Relaxed structures: I4/mmm MoSi2(001) on P63/mmc MoTe2(0001)

8 cells of MoSi2(001) on 7 of MoTe2(0001), with [010] along [1-100]; the film is strained by −3.0% and −4.0% in the plane and +1.8% along its normal. The learned potential PET-MAD placed the film on the substrate, for up to three pairs of terminations. DFT then relaxed up to 6 Å on each side of the interface, with the rest of the substrate held and the rest of the film rigid, and the same atoms of each slab alone.

The interface (52 Mo, 48 Si and 56 Te atoms), relaxed in r2SCAN+rVV10:
156
Lattice="0 6.1415 0 -12.4104 -3.0708 0 0 0 51.2" pbc="T T F"
Te -10.642 -2.047 6.548
Te -8.87 1.024 6.548
Te -5.324 1.024 6.548
Te -1.778 1.024 6.548
Te -7.097 4.094 6.548
Te -3.551 4.094 6.548
Te -0.005 4.094 6.548
Mo -8.872 -1.023 8.338
Mo -5.326 -1.023 8.338
Mo -10.644 2.048 8.338
Mo -7.099 2.048 8.338
Mo -3.553 2.048 8.338
Mo -0.007 2.048 8.338
Mo -1.78 5.119 8.338
Te -10.643 -2.047 10.132
Te -8.87 1.023 10.132
Te -5.325 1.024 10.132
Te -1.779 1.024 10.132
Te -7.098 4.094 10.132
Te -3.552 4.094 10.132
Te -0.006 4.094 10.132
Te -8.865 -1.024 13.61
Te -5.319 -1.024 13.61
Te -10.637 2.047 13.61
Te -7.092 2.047 13.61
Te -3.546 2.047 13.61
Te 0 2.047 13.61
Te -1.773 5.118 13.61
Mo -10.637 -2.047 15.405
Mo -8.865 1.024 15.405
Mo -5.319 1.024 15.405
Mo -1.773 1.024 15.405
Mo -7.092 4.094 15.405
Mo -3.546 4.094 15.405
Mo 0 4.094 15.405
Te -8.865 -1.024 17.2
Te -5.319 -1.024 17.2
Te -10.637 2.047 17.2
Te -7.092 2.047 17.2
Te -3.546 2.047 17.2
Te 0 2.047 17.2
Te -1.773 5.118 17.2
Te -10.637 -2.047 20.729
Te -8.865 1.024 20.729
Te -5.319 1.024 20.729
Te -1.773 1.024 20.729
Te -7.092 4.094 20.729
Te -3.546 4.094 20.729
Te 0 4.094 20.729
Mo -8.865 -1.024 22.525
Mo -5.319 -1.024 22.525
Mo -10.637 2.047 22.525
Mo -7.092 2.047 22.525
Mo -3.546 2.047 22.525
Mo 0 2.047 22.525
Mo -1.773 5.118 22.525
Te -10.637 -2.047 24.32
Te -8.865 1.024 24.32
Te -5.319 1.024 24.32
Te -1.773 1.024 24.32
Te -7.092 4.094 24.32
Te -3.546 4.094 24.32
Te 0 4.094 24.32
Te -5.318 -0.951 27.827
Te -12.407 -0.945 27.817
Te -8.862 -0.944 27.814
Te -10.636 2.113 27.848
Te -7.087 2.115 27.848
Te -3.542 2.118 27.834
Te -1.773 5.186 27.845
Mo -10.631 -1.944 29.606
Mo -8.857 1.076 29.644
Mo -5.293 1.087 29.636
Mo -1.748 1.114 29.619
Mo -0.009 4.149 29.643
Mo -7.106 4.193 29.615
Mo -3.569 4.168 29.633
Te -5.317 -0.942 31.441
Te -10.634 2.147 31.4
Te -7.094 2.141 31.406
Te -3.546 2.129 31.431
Te -1.765 5.21 31.414
Te -12.404 -0.944 31.45
Te -8.865 -0.943 31.453
Si -10.566 -0.559 34.091
Si -7.454 -0.557 34.104
Si -4.353 -0.544 34.147
Si -1.263 2.511 34.117
Si -10.57 2.536 34.175
Si -7.45 2.536 34.176
Si -4.362 2.526 34.161
Si -1.267 5.611 34.174
Mo -12.126 0.991 35.427
Mo -9.007 0.992 35.423
Mo -12.106 -2.092 35.504
Mo -9.019 -2.095 35.502
Mo -5.892 0.992 35.452
Mo -2.789 0.99 35.492
Mo -5.928 4.057 35.495
Mo -2.828 4.062 35.459
Si -10.564 -0.54 36.745
Si -7.464 -0.541 36.751
Si -4.357 -0.545 36.764
Si -10.563 2.511 36.77
Si -7.463 2.516 36.771
Si -4.363 2.525 36.768
Si -1.256 2.53 36.755
Si -1.254 5.588 36.77
Si -12.113 -2.076 38.081
Si -9.015 -2.076 38.08
Si -12.115 0.989 38.083
Si -9.013 0.988 38.083
Si -5.909 0.991 38.083
Si -2.804 0.995 38.083
Si -5.915 4.067 38.082
Si -2.81 4.064 38.083
Mo -10.565 -0.542 39.415
Mo -7.462 -0.541 39.415
Mo -4.359 -0.541 39.415
Mo -10.565 2.529 39.415
Mo -7.462 2.529 39.415
Mo -4.359 2.529 39.415
Mo -1.257 2.529 39.415
Mo -1.257 5.6 39.415
Si -12.115 -2.077 40.717
Si -9.013 -2.077 40.717
Si -12.115 0.993 40.717
Si -9.013 0.993 40.717
Si -5.91 0.994 40.717
Si -2.807 0.994 40.717
Si -5.91 4.064 40.717
Si -2.807 4.064 40.717
Si -10.563 -0.543 42.043
Si -7.461 -0.543 42.043
Si -4.358 -0.543 42.043
Si -10.563 2.528 42.043
Si -7.461 2.528 42.043
Si -4.358 2.528 42.043
Si -1.255 2.528 42.043
Si -1.255 5.598 42.043
Mo -12.115 -2.078 43.293
Mo -9.012 -2.078 43.293
Mo -12.115 0.993 43.293
Mo -9.012 0.993 43.293
Mo -5.909 0.993 43.293
Mo -2.807 0.993 43.293
Mo -5.909 4.064 43.293
Mo -2.807 4.064 43.293
Si -10.561 -0.543 44.621
Si -7.459 -0.543 44.621
Si -4.356 -0.543 44.621
Si -10.561 2.527 44.621
Si -7.459 2.527 44.621
Si -4.356 2.528 44.621
Si -1.254 2.527 44.621
Si -1.254 5.598 44.621

The strained slab of I4/mmm MoSi2(001) alone (24 Mo and 48 Si atoms), relaxed in r2SCAN+rVV10:
72
Lattice="0 6.1415 0 -12.4104 -3.0708 0 0 0 24" pbc="T T F"
Si -10.567 -0.461 6.745
Si -7.465 -0.461 6.745
Si -4.362 -0.461 6.745
Si -10.567 2.61 6.745
Si -7.465 2.61 6.745
Si -4.362 2.61 6.745
Si -1.259 2.61 6.745
Si -1.259 5.681 6.745
Mo -12.118 -1.996 8.059
Mo -9.016 -1.996 8.059
Mo -12.118 1.074 8.059
Mo -9.016 1.074 8.059
Mo -5.913 1.074 8.059
Mo -2.811 1.074 8.059
Mo -5.913 4.145 8.059
Mo -2.81 4.145 8.059
Si -10.567 -0.461 9.34
Si -7.464 -0.461 9.34
Si -4.362 -0.461 9.34
Si -10.567 2.61 9.34
Si -7.464 2.61 9.34
Si -4.362 2.61 9.34
Si -1.259 2.61 9.34
Si -1.259 5.681 9.34
Si -12.117 -1.997 10.667
Si -9.014 -1.997 10.667
Si -12.117 1.074 10.667
Si -9.014 1.074 10.667
Si -5.912 1.074 10.667
Si -2.809 1.074 10.667
Si -5.912 4.145 10.667
Si -2.809 4.145 10.667
Mo -10.565 -0.461 12
Mo -7.463 -0.461 12
Mo -4.36 -0.461 12
Mo -10.565 2.609 12
Mo -7.463 2.609 12
Mo -4.36 2.609 12
Mo -1.258 2.609 12
Mo -1.258 5.68 12
Si -12.116 -1.997 13.302
Si -9.013 -1.997 13.302
Si -12.116 1.074 13.302
Si -9.013 1.074 13.302
Si -5.911 1.074 13.302
Si -2.808 1.074 13.302
Si -5.911 4.144 13.302
Si -2.808 4.144 13.302
Si -10.564 -0.463 14.629
Si -7.461 -0.463 14.629
Si -4.359 -0.463 14.629
Si -10.564 2.608 14.629
Si -7.461 2.608 14.629
Si -4.359 2.608 14.629
Si -1.256 2.608 14.629
Si -1.256 5.679 14.629
Mo -12.115 -1.998 15.878
Mo -9.013 -1.998 15.878
Mo -12.115 1.073 15.878
Mo -9.013 1.073 15.878
Mo -5.91 1.073 15.878
Mo -2.808 1.073 15.878
Mo -5.91 4.144 15.878
Mo -2.808 4.144 15.878
Si -10.562 -0.463 17.206
Si -7.46 -0.463 17.206
Si -4.357 -0.463 17.206
Si -10.562 2.608 17.206
Si -7.46 2.608 17.206
Si -4.357 2.608 17.206
Si -1.254 2.608 17.206
Si -1.254 5.678 17.206
